Relaxed structures from a DFT study of Cl on O's site in amorphous In-Ga-Zn oxide (In:Ga:Zn = 5:1:6)

They can include metastable forms and reference structures, such as a clean host or a free molecule. Learned potentials proposed many of the starting structures, and made any amorphous part.

A periodic cell (ClGa6In30O89Zn36, charge +1), relaxed in r2SCAN:
162
Lattice="12.7285 0 0 0 12.7285 0 0 0 12.7285" pbc="T T T"
Zn 0.624 1.847 0.101
O 4.39 3.004 0.12
O 5.298 7.13 0.128
O 8.356 3.014 0.186
Ga 12.494 7.251 0.155
In 4.871 5.032 0.304
O 8.083 6.013 0.313
O 0.256 5.455 0.442
In 7.024 10.536 0.419
Zn 11.399 4.359 0.603
O 11.827 9.945 0.736
O 11.658 2.439 0.768
Zn 4.015 1.193 0.988
O 2.903 5.811 1.033
Zn 9.613 6.875 1.081
O 3.351 8.969 1.068
O 8.979 10.318 1.298
In 10.63 11.585 1.286
O 2.093 1.216 1.423
Zn 1.329 12.082 1.521
O 9.715 0.754 1.582
O 5.803 1.53 1.729
Zn 5.118 8.308 1.708
O 0.326 7.874 1.807
In 8.191 4.411 1.854
O 10.195 5.072 1.936
In 7.683 0.679 2.05
O 5.993 4.583 2.142
O 6.344 9.675 2.179
Zn 1.856 9.043 2.298
O 12.285 12.556 2.258
In 1.331 6.037 2.41
Zn 11.544 8.984 2.478
O 9.943 7.89 2.69
In 11.245 1.581 2.793
Zn 8.55 9.337 2.908
O 1.502 10.8 3.017
O 7.985 2.665 3.064
In 1.98 2.312 3.235
O 5.153 7.22 3.329
O 12.706 2.795 3.405
O 7.665 11.924 3.423
In 5.781 2.791 3.489
O 8.063 5.749 3.603
Ga 6.253 5.827 3.57
O 10.656 10.612 3.557
O 1.955 4.536 3.684
O 2.17 7.647 3.681
O 12.313 6.096 3.766
O 4.626 12.156 3.798
Zn 12.509 11.486 3.942
In 10.15 6.169 3.978
In 6.13 10.611 4.127
O 3.811 2.628 4.169
Zn 9.249 12.086 4.383
O 1.717 0.525 4.506
Ga 3.828 7.777 4.474
In 2.879 11.367 4.456
Zn 9.154 2.849 4.584
O 10.185 1.096 4.664
O 7.774 9.292 4.653
In 12.675 4.31 4.848
O 4.194 9.555 4.787
O 5.574 4.655 4.877
Zn 0.61 7.365 4.931
O 6.401 1.502 5.037
O 10.54 4.247 5.048
O 12.663 9.139 4.97
In 3.373 4.488 5.245
Zn 4.953 0.365 5.479
In 10.629 9.731 5.542
O 10.132 7.599 5.72
O 3.601 6.558 5.8
O 12.073 11.598 5.847
Ga 1.906 1.474 6.043
O 1.39 3.219 5.975
O 8.184 3.472 6.228
Zn 8.174 8.193 6.158
O 5.873 11.405 6.238
O 9.341 11.365 6.223
O 0.291 5.958 6.398
Ga 7.165 1.953 6.591
O 2.615 11.127 6.597
In 0.679 10.197 6.703
O 3.566 1.058 6.795
In 6.435 4.803 6.767
Zn 4.479 10.136 6.788
In 10.66 0.205 6.888
Zn 10.072 3.741 6.925
O 7.592 6.535 7.02
O 3.347 4.301 7.349
In 11.498 7.11 7.34
Zn 3 7.5 7.363
O 11.441 9.28 7.531
In 7.56 11.302 7.524
Cl 0.454 0.745 7.643
O 7.942 0.666 7.616
O 5.977 2.903 7.636
Zn 1.44 4.883 7.614
O 1.425 8.588 7.651
O 10.353 2.063 7.823
O 4.57 8.558 7.822
O 7.728 9.249 7.797
Zn 4.066 2.549 7.904
O 10.387 5.338 8.007
Zn 6.262 7.597 8.188
Zn 3.236 12.319 8.169
O 5.787 5.591 8.643
Zn 8.502 5.718 8.553
O 2.198 6.403 8.829
O 10.853 11.949 8.826
O 0.402 3.866 8.942
O 4.623 11.345 9.056
In 8.709 1.819 9.204
Ga 11.19 10.173 9.157
In 3.863 5.28 9.312
O 8.222 3.85 9.393
O 11.983 6.968 9.477
O 2.584 0.8 9.584
O 4.196 3.23 9.701
Zn 6.198 3.535 9.657
In 11.564 4.888 9.715
In 1.231 8.187 9.695
Zn 4.677 9.449 9.697
In 0.967 2.118 9.782
O 7.556 11.487 9.803
Zn 7.903 9.491 9.867
O 6.248 8.301 10.002
O 9.905 9.29 10.1
O 0.083 10.003 10.066
O 8.624 6.493 10.319
O 6.657 1.55 10.426
Zn 10.312 7.45 10.455
In 5.669 12.326 10.616
Zn 11.315 12.674 10.583
O 3.118 8.968 10.721
O 9.749 1.215 10.86
O 0.243 0.715 11.187
Zn 3.554 2.302 11.203
Zn 8.647 12.281 11.25
Zn 2.196 12.535 11.181
O 3.45 5.601 11.312
O 10.644 4.366 11.445
In 8.532 4.609 11.409
O 6.372 4.378 11.537
O 1.678 2.997 11.625
In 7.006 7.286 11.645
O 1.037 7.954 11.812
O 4.055 0.468 11.867
O 7.994 9.088 11.945
O 5.348 10.629 11.872
O 10.334 11.533 11.874
Zn 0.328 10.032 11.985
Zn 9.932 9.546 12.238
Zn 1.94 4.756 12.31
In 3.165 7.482 12.251
Zn 3.548 10.324 12.347
In 6.403 2.274 12.395
O 10.765 7.544 12.38
O 1.816 11.244 12.535
Zn 9.982 1.919 12.628
O 7.326 12.65 12.72

A periodic cell (ClGa6In30O89Zn36, charge +1), relaxed in HSE06:
162
Lattice="12.7285 0 0 0 12.7285 0 0 0 12.7285" pbc="T T T"
O 7.344 12.65 0.032
Zn 0.62 1.862 0.091
O 4.402 3.011 0.112
O 5.311 7.119 0.122
Ga 12.503 7.235 0.149
O 8.351 3.023 0.189
In 4.881 5.032 0.294
O 8.069 6.005 0.305
In 7.036 10.548 0.434
O 0.261 5.446 0.454
Zn 11.393 4.353 0.597
O 11.783 9.94 0.697
O 11.649 2.432 0.765
Zn 4.013 1.208 0.975
O 2.908 5.811 1.025
Zn 9.612 6.85 1.067
O 3.357 8.952 1.062
O 8.983 10.329 1.324
In 10.614 11.596 1.264
O 2.086 1.23 1.432
Zn 1.336 12.093 1.534
O 9.714 0.757 1.594
O 5.808 1.538 1.729
Zn 5.126 8.302 1.708
O 0.317 7.882 1.795
In 8.183 4.41 1.855
O 10.18 5.062 1.93
In 7.684 0.685 2.069
O 5.992 4.585 2.143
O 6.346 9.681 2.176
Zn 1.859 9.042 2.291
O 12.267 12.523 2.255
In 1.335 6.046 2.398
Zn 11.491 8.971 2.418
O 9.916 7.867 2.683
In 11.263 1.557 2.788
Zn 8.535 9.316 2.917
O 1.518 10.801 3.023
O 7.971 2.672 3.064
In 1.975 2.326 3.238
O 5.158 7.218 3.333
O 12.706 2.785 3.396
O 7.659 11.949 3.45
In 5.776 2.798 3.483
O 8.061 5.744 3.597
Ga 6.253 5.824 3.57
O 10.668 10.566 3.587
O 1.935 4.554 3.681
O 2.172 7.641 3.657
O 12.305 6.096 3.756
O 4.634 12.141 3.817
Zn 12.507 11.432 3.937
In 10.147 6.16 3.969
O 3.805 2.683 4.131
In 6.133 10.61 4.123
Zn 9.266 12.063 4.387
O 1.75 0.544 4.497
Ga 3.823 7.779 4.46
In 2.883 11.377 4.456
O 10.195 1.089 4.635
Zn 9.154 2.835 4.58
O 7.742 9.285 4.654
In 12.674 4.311 4.822
O 4.187 9.553 4.777
O 5.569 4.678 4.89
Zn 0.613 7.355 4.915
O 10.548 4.246 5.035
O 12.705 9.137 5.018
O 6.373 1.54 5.051
In 3.362 4.507 5.233
Zn 4.979 0.345 5.495
In 10.672 9.721 5.566
O 10.136 7.606 5.717
O 3.555 6.571 5.781
O 1.379 3.222 5.949
O 12.101 11.586 5.861
Ga 1.917 1.486 6.034
O 8.188 3.472 6.227
Zn 8.175 8.203 6.167
O 5.887 11.396 6.247
O 9.366 11.362 6.236
O 0.271 5.966 6.398
Ga 7.16 1.97 6.596
O 2.622 11.14 6.578
In 0.707 10.191 6.717
O 3.571 1.071 6.79
In 6.436 4.816 6.767
Zn 4.477 10.129 6.767
In 10.698 0.174 6.892
Zn 10.081 3.729 6.909
O 7.597 6.532 7.037
O 3.326 4.311 7.329
In 11.474 7.088 7.337
Zn 3.015 7.501 7.374
O 11.46 9.251 7.543
In 7.572 11.308 7.522
O 7.898 0.675 7.634
Cl 0.464 0.767 7.631
O 5.987 2.932 7.638
Zn 1.421 4.884 7.613
O 1.493 8.649 7.711
O 10.342 2.028 7.789
O 4.588 8.563 7.817
O 7.743 9.268 7.801
Zn 4.074 2.577 7.878
O 10.385 5.316 8.011
Zn 6.269 7.597 8.208
Zn 3.235 12.335 8.167
O 5.757 5.605 8.621
Zn 8.504 5.699 8.564
O 2.199 6.399 8.831
O 10.892 11.928 8.822
O 0.386 3.858 8.953
O 4.596 11.354 9.084
In 8.725 1.821 9.182
Ga 11.204 10.152 9.162
In 3.856 5.276 9.308
O 8.219 3.83 9.405
O 11.968 6.952 9.467
O 2.564 0.81 9.579
O 4.189 3.239 9.686
Zn 6.192 3.509 9.667
In 11.559 4.887 9.714
In 1.236 8.177 9.706
Zn 4.667 9.444 9.682
In 0.968 2.122 9.786
O 7.545 11.497 9.802
Zn 7.906 9.509 9.872
O 6.259 8.315 10.017
O 9.91 9.29 10.109
O 0.081 9.974 10.083
O 8.615 6.486 10.326
O 6.633 1.532 10.462
Zn 10.306 7.447 10.467
In 5.653 12.323 10.62
Zn 11.302 12.678 10.58
O 3.131 8.954 10.74
O 9.736 1.228 10.845
O 0.235 0.729 11.179
Zn 3.562 2.309 11.194
Zn 2.185 12.547 11.187
O 3.461 5.604 11.307
Zn 8.62 12.308 11.251
O 10.632 4.382 11.433
In 8.521 4.608 11.411
O 6.374 4.361 11.538
O 1.681 3.001 11.616
In 7.018 7.305 11.653
O 1.05 7.925 11.807
O 4.034 0.474 11.863
O 5.359 10.667 11.908
O 10.311 11.561 11.875
O 7.999 9.097 11.967
Zn 0.351 10.018 11.996
Zn 9.939 9.561 12.23
Zn 1.95 4.759 12.306
In 3.181 7.472 12.252
In 6.407 2.277 12.409
O 10.776 7.519 12.384
Zn 3.557 10.313 12.351
O 1.818 11.244 12.545
Zn 9.964 1.913 12.634

A periodic cell (Ga6In30O90Zn36), relaxed in r2SCAN:
162
Lattice="12.7285 0 0 0 12.7285 0 0 0 12.7285" pbc="T T T"
Zn 0.621 1.92 0.003
O 7.294 12.654 0.011
O 4.346 3.021 0.066
O 5.302 7.152 0.146
O 8.322 3.027 0.174
Ga 12.488 7.246 0.172
In 4.859 5.042 0.287
O 8.076 6.025 0.308
In 7.002 10.543 0.435
O 0.253 5.452 0.452
Zn 11.385 4.369 0.589
O 11.639 2.446 0.702
O 11.774 9.919 0.715
Zn 3.957 1.255 0.967
O 2.893 5.806 1.017
Zn 9.6 6.889 1.094
O 3.341 8.979 1.062
O 8.938 10.346 1.351
In 10.614 11.575 1.361
O 2.062 1.271 1.458
Zn 1.344 12.137 1.519
O 9.698 0.768 1.565
O 5.783 1.545 1.703
Zn 5.108 8.348 1.727
In 8.182 4.423 1.842
O 0.341 7.88 1.815
O 10.185 5.074 1.936
In 7.672 0.685 2.046
O 5.984 4.598 2.124
O 6.237 9.792 2.199
O 12.283 12.589 2.244
Zn 1.87 9.05 2.315
In 1.338 6.029 2.413
Zn 11.592 8.987 2.52
In 11.243 1.634 2.732
O 9.951 7.902 2.693
Zn 8.664 9.436 3.004
O 1.519 10.818 2.995
O 7.966 2.685 3.062
O 12.689 2.894 3.294
O 5.168 7.247 3.338
In 1.933 2.271 3.38
In 5.775 2.798 3.468
O 10.77 10.565 3.534
O 7.725 11.992 3.498
Ga 6.244 5.833 3.558
O 8.056 5.752 3.605
O 1.969 4.568 3.711
O 2.191 7.652 3.69
O 12.313 6.11 3.767
O 4.595 12.194 3.827
In 10.149 6.203 3.987
Zn 12.568 11.593 3.952
O 3.828 2.609 4.155
In 6.14 10.685 4.152
Ga 3.844 7.782 4.501
In 2.87 11.354 4.478
O 1.591 0.45 4.573
O 10.247 1.246 4.618
Zn 9.148 2.931 4.574
Zn 9.139 12.389 4.628
O 7.808 9.374 4.693
In 12.667 4.313 4.842
O 4.211 9.565 4.808
O 5.563 4.66 4.863
Zn 0.628 7.353 4.937
O 6.382 1.502 5.028
O 12.692 9.119 5.027
O 10.53 4.308 5.072
In 3.357 4.447 5.264
Zn 4.84 0.473 5.476
In 10.664 9.833 5.558
O 10.137 7.66 5.723
O 1.376 3.105 5.821
O 3.628 6.548 5.82
O 12.178 11.604 5.871
Ga 1.59 1.315 6.223
O 8.171 3.494 6.244
Zn 8.207 8.244 6.185
O 5.897 11.46 6.244
O 9.477 11.526 6.321
O 0.274 5.959 6.404
Ga 7.111 1.994 6.588
O 2.633 11.095 6.612
In 0.722 10.163 6.729
O 3.425 1.051 6.779
In 6.422 4.848 6.751
Zn 4.542 10.168 6.809
Zn 10.073 3.745 6.936
O 7.59 6.576 7.026
In 11.096 0.278 7.066
In 11.487 7.133 7.338
O 3.243 4.284 7.356
Zn 3.028 7.49 7.386
In 7.616 11.365 7.521
O 0.399 0.932 7.561
O 5.888 2.954 7.576
Zn 1.392 4.923 7.65
O 11.453 9.305 7.551
O 7.819 0.73 7.669
O 1.438 8.553 7.682
O 4.581 8.578 7.83
O 7.769 9.312 7.805
O 10.382 2.092 7.872
Zn 3.978 2.526 7.87
O 10.373 5.355 8.011
Zn 6.256 7.605 8.2
Zn 3.212 12.3 8.151
Zn 8.496 5.726 8.548
O 5.745 5.625 8.611
O 0.35 3.82 8.879
O 2.2 6.394 8.855
O 10.952 11.952 8.909
O 4.62 11.346 9.044
In 8.716 1.821 9.194
Ga 11.225 10.164 9.194
In 3.848 5.238 9.315
In 0.771 1.893 9.433
O 8.185 3.85 9.372
O 2.515 0.755 9.523
O 11.982 6.958 9.48
Zn 6.178 3.488 9.627
O 4.201 3.194 9.671
In 11.57 4.865 9.709
In 1.237 8.166 9.72
Zn 4.681 9.463 9.713
O 7.558 11.507 9.813
Zn 7.922 9.522 9.87
O 6.27 8.331 10.003
O 9.922 9.296 10.129
O 0.109 9.978 10.1
O 8.606 6.509 10.313
O 6.639 1.552 10.434
Zn 10.311 7.44 10.465
In 5.641 12.342 10.604
O 3.122 8.963 10.731
Zn 11.289 12.647 10.694
O 9.721 1.211 10.862
O 0.23 0.722 11.132
Zn 3.425 2.308 11.146
Zn 2.142 12.558 11.164
O 3.458 5.609 11.309
Zn 8.61 12.296 11.279
O 10.612 4.394 11.433
In 8.501 4.619 11.392
O 1.607 3.028 11.492
O 6.35 4.392 11.512
In 7.004 7.31 11.653
O 4.002 0.49 11.839
O 1.039 7.944 11.833
O 5.335 10.641 11.859
O 10.278 11.546 11.941
O 8.001 9.106 11.97
Zn 0.336 10.019 12.021
Zn 1.931 4.726 12.286
In 3.164 7.482 12.263
Zn 9.942 9.55 12.274
Zn 3.533 10.344 12.346
In 6.356 2.291 12.384
O 10.762 7.519 12.386
O 1.801 11.261 12.539
Zn 9.943 1.927 12.621

A periodic cell (ClGa6In30O89Zn36, charge -1), relaxed in r2SCAN:
162
Lattice="12.7285 0 0 0 12.7285 0 0 0 12.7285" pbc="T T T"
O 7.293 12.677 0.045
O 4.399 3.074 0.149
O 5.29 7.155 0.088
Ga 12.488 7.293 0.141
O 8.282 3.051 0.172
In 4.854 5.08 0.321
O 8.095 6.032 0.31
In 7.005 10.56 0.408
O 0.22 5.505 0.458
O 11.592 2.411 0.604
Zn 11.398 4.355 0.58
O 11.783 9.959 0.739
O 2.89 5.904 1.021
O 3.348 8.956 1.017
Zn 4.037 1.268 1.069
Zn 9.637 6.868 1.088
O 8.96 10.314 1.323
In 10.609 11.589 1.369
O 9.699 0.779 1.601
Zn 1.355 12.179 1.579
O 2.272 1.129 1.664
O 5.844 1.599 1.725
Zn 5.095 8.311 1.681
In 8.204 4.438 1.847
O 0.324 7.916 1.791
O 10.212 5.062 1.945
In 7.674 0.714 2.086
O 6.025 4.62 2.13
O 6.259 9.723 2.118
Zn 1.872 9.061 2.249
O 12.268 12.58 2.289
In 1.313 6.081 2.405
Zn 11.578 9.019 2.509
In 11.266 1.634 2.731
O 9.989 7.886 2.684
Zn 8.674 9.374 2.972
O 1.461 10.777 2.993
O 8.012 2.71 3.072
O 12.674 2.948 3.233
In 1.952 2.325 3.337
O 5.127 7.168 3.251
O 7.73 11.92 3.412
In 5.804 2.846 3.48
O 2 4.609 3.643
Ga 6.283 5.847 3.569
O 8.089 5.774 3.611
O 10.671 10.585 3.58
O 2.147 7.689 3.677
O 4.641 12.155 3.686
O 12.323 6.166 3.797
In 10.169 6.201 4.01
In 6.166 10.616 4.043
Zn 12.573 11.595 4.006
O 3.866 2.627 4.159
In 2.921 11.305 4.348
Ga 3.824 7.72 4.416
Zn 9.228 12.159 4.484
O 1.641 0.382 4.555
O 10.211 1.15 4.632
Zn 9.182 2.882 4.594
O 7.756 9.246 4.625
O 4.272 9.491 4.621
In 12.707 4.339 4.822
O 5.587 4.687 4.873
O 6.431 1.49 4.983
Zn 0.619 7.441 4.975
O 10.566 4.27 5.08
O 12.724 9.235 5.095
Zn 4.924 0.393 5.347
In 3.354 4.455 5.251
O 1.513 3.046 5.58
In 10.687 9.808 5.609
O 10.163 7.626 5.727
O 3.611 6.548 5.784
O 12.046 11.705 5.873
Ga 1.852 1.326 6.096
O 5.876 11.391 6.088
O 8.164 3.485 6.226
Zn 8.221 8.243 6.193
O 9.315 11.422 6.301
O 0.32 5.913 6.381
O 2.813 10.985 6.445
Ga 7.11 1.976 6.568
Zn 4.603 9.972 6.567
O 3.569 0.992 6.774
In 6.439 4.833 6.764
In 0.764 10.303 6.83
In 10.707 0.249 6.895
Zn 10.058 3.765 6.953
O 7.602 6.556 7.049
O 3.203 4.261 7.346
Zn 2.966 7.518 7.327
In 11.566 7.126 7.36
O 5.892 2.939 7.567
O 1.247 8.433 7.581
O 11.312 9.257 7.592
In 7.37 11.326 7.594
O 7.742 0.675 7.662
Cl 0.365 1.483 7.753
O 10.195 2.039 7.803
Zn 1.367 4.976 7.764
O 4.565 8.543 7.78
O 7.695 9.278 7.809
Zn 3.979 2.525 7.868
O 10.446 5.333 8.042
Zn 3.585 12.072 7.966
Zn 6.24 7.559 8.208
Zn 8.574 5.727 8.535
O 5.698 5.575 8.617
O 5.142 11.292 8.822
O 2.294 6.502 8.868
O 11.073 11.975 8.872
In 0.753 11.949 9.099
In 8.596 1.813 9.205
O 0.653 4.032 9.209
Ga 11.109 10.136 9.184
In 3.782 5.178 9.32
O 8.176 3.872 9.356
O 11.983 7.015 9.509
O 2.665 12.638 9.531
Zn 6.158 3.586 9.621
Zn 4.707 9.483 9.633
O 4.189 3.125 9.687
In 1.207 8.179 9.682
In 11.696 4.841 9.764
Zn 7.881 9.514 9.884
O 7.646 11.518 9.868
O 6.241 8.305 9.997
O 9.87 9.298 10.179
O 0.034 10.034 10.154
O 8.598 6.523 10.299
O 6.674 1.58 10.42
Zn 10.31 7.424 10.464
In 5.679 12.374 10.568
Zn 11.178 0.011 10.704
O 3.129 9.023 10.661
O 9.682 1.264 10.864
O 0.313 0.325 11.029
Zn 3.395 2.46 11.255
O 3.433 5.566 11.321
Zn 8.601 12.318 11.34
O 10.602 4.473 11.448
In 8.507 4.629 11.376
Zn 2.355 12.67 11.403
O 6.348 4.439 11.497
In 7.006 7.286 11.636
O 4.151 0.64 11.848
O 1.044 8.007 11.807
O 5.332 10.695 11.816
O 1.697 2.982 11.888
O 7.96 9.098 11.967
O 10.268 11.573 11.962
Zn 0.38 10.094 12.088
Zn 0.257 1.891 12.158
In 3.164 7.487 12.179
Zn 9.915 9.555 12.288
Zn 3.559 10.324 12.33
In 6.332 2.312 12.372
Zn 1.905 4.755 12.381
O 10.755 7.572 12.383
O 1.873 11.252 12.646
Zn 9.844 1.929 12.658

A periodic cell (ClGa6In30O89Zn36, charge -1), relaxed in HSE06:
162
Lattice="12.7285 0 0 0 12.7285 0 0 0 12.7285" pbc="T T T"
O 4.419 3.074 0.134
O 5.301 7.141 0.083
Ga 12.501 7.273 0.129
O 7.309 12.67 0.081
O 8.285 3.058 0.176
In 4.866 5.075 0.309
O 8.086 6.026 0.305
In 7.011 10.569 0.432
O 0.227 5.495 0.472
O 11.593 2.401 0.582
Zn 11.399 4.345 0.574
O 11.759 9.963 0.711
Zn 4.041 1.277 1.048
O 2.896 5.89 1.02
O 3.347 8.931 1.007
Zn 9.642 6.841 1.078
In 10.593 11.595 1.35
O 8.961 10.319 1.35
O 9.702 0.781 1.609
Zn 1.367 12.185 1.591
O 2.291 1.127 1.692
O 5.853 1.606 1.724
Zn 5.099 8.301 1.68
In 8.197 4.435 1.848
O 0.329 7.924 1.77
O 10.2 5.045 1.935
In 7.678 0.721 2.101
O 6.025 4.623 2.131
O 6.228 9.744 2.114
Zn 1.88 9.066 2.247
O 12.255 12.546 2.284
In 1.32 6.096 2.399
Zn 11.544 8.997 2.45
In 11.288 1.609 2.721
O 9.976 7.862 2.674
Zn 8.699 9.368 3
O 1.488 10.781 3.004
O 7.997 2.716 3.072
O 12.677 2.924 3.238
In 1.951 2.324 3.347
O 5.137 7.173 3.261
O 7.722 11.945 3.436
In 5.796 2.85 3.475
Ga 6.285 5.844 3.568
O 8.091 5.771 3.602
O 10.679 10.533 3.598
O 1.96 4.634 3.656
O 2.153 7.691 3.661
O 4.654 12.144 3.727
O 12.315 6.18 3.789
In 10.169 6.197 4.004
In 6.17 10.612 4.043
Zn 12.566 11.535 3.995
O 3.854 2.705 4.114
Ga 3.826 7.731 4.411
In 2.927 11.319 4.363
Zn 9.245 12.153 4.485
O 1.673 0.399 4.56
O 10.213 1.154 4.594
Zn 9.185 2.881 4.585
O 7.732 9.24 4.621
O 4.273 9.494 4.631
In 12.71 4.351 4.796
O 5.589 4.709 4.883
O 6.401 1.53 5.002
Zn 0.624 7.447 4.97
O 10.579 4.274 5.07
O 0.046 9.253 5.15
In 3.341 4.48 5.238
Zn 4.966 0.355 5.394
O 1.508 3.06 5.576
In 10.74 9.808 5.631
O 10.166 7.632 5.711
O 3.579 6.561 5.768
O 12.043 11.702 5.86
Ga 1.861 1.344 6.096
O 5.911 11.38 6.11
O 8.17 3.493 6.221
Zn 8.225 8.25 6.194
O 9.336 11.424 6.304
O 0.297 5.931 6.382
O 2.84 11.004 6.446
Ga 7.114 1.997 6.572
Zn 4.612 9.981 6.577
O 3.572 1.012 6.777
In 6.437 4.845 6.761
In 10.733 0.229 6.903
Zn 10.065 3.753 6.942
In 0.805 10.323 6.869
O 7.599 6.555 7.059
O 3.204 4.282 7.328
Zn 2.982 7.513 7.344
In 11.532 7.101 7.353
O 5.911 2.965 7.575
O 1.297 8.465 7.62
O 11.291 9.212 7.603
In 7.42 11.331 7.581
O 7.711 0.688 7.672
Cl 0.339 1.489 7.721
O 10.172 2.009 7.777
Zn 1.361 4.976 7.76
O 4.584 8.539 7.779
O 7.711 9.294 7.809
Zn 3.992 2.558 7.85
O 10.425 5.325 8.038
Zn 3.555 12.101 7.99
Zn 6.25 7.562 8.221
O 5.692 5.579 8.61
Zn 8.56 5.714 8.551
O 2.29 6.484 8.877
O 5.082 11.296 8.861
O 11.043 11.947 8.867
In 0.738 11.965 9.083
In 8.592 1.809 9.198
O 0.591 4.012 9.164
Ga 11.125 10.113 9.182
In 3.788 5.186 9.319
O 8.18 3.855 9.374
O 11.966 7.002 9.496
O 2.616 12.714 9.524
Zn 6.16 3.584 9.628
Zn 4.705 9.47 9.63
O 4.192 3.148 9.675
In 1.203 8.168 9.682
In 11.674 4.848 9.75
Zn 7.886 9.527 9.886
O 7.628 11.524 9.852
O 6.258 8.31 10.01
O 9.875 9.297 10.186
O 0.031 10.016 10.161
O 8.592 6.517 10.312
O 6.67 1.557 10.448
Zn 10.305 7.426 10.476
In 5.665 12.366 10.573
O 3.141 9.002 10.679
Zn 11.147 12.716 10.687
O 9.667 1.265 10.852
O 0.277 0.312 11.015
Zn 3.411 2.454 11.238
O 3.445 5.565 11.32
Zn 8.568 12.336 11.334
O 10.597 4.485 11.434
In 8.504 4.63 11.384
Zn 2.337 12.654 11.392
O 6.358 4.422 11.502
In 7.019 7.306 11.649
O 4.133 0.634 11.839
O 1.052 7.974 11.791
O 5.343 10.722 11.849
O 1.71 2.972 11.876
O 7.96 9.111 11.987
O 10.232 11.585 11.967
Zn 0.242 1.911 12.094
Zn 0.387 10.091 12.084
In 3.169 7.47 12.179
Zn 9.913 9.565 12.283
Zn 3.569 10.303 12.334
In 6.346 2.317 12.379
Zn 1.92 4.738 12.393
O 10.769 7.556 12.39
O 1.876 11.247 12.65
Zn 9.837 1.92 12.658
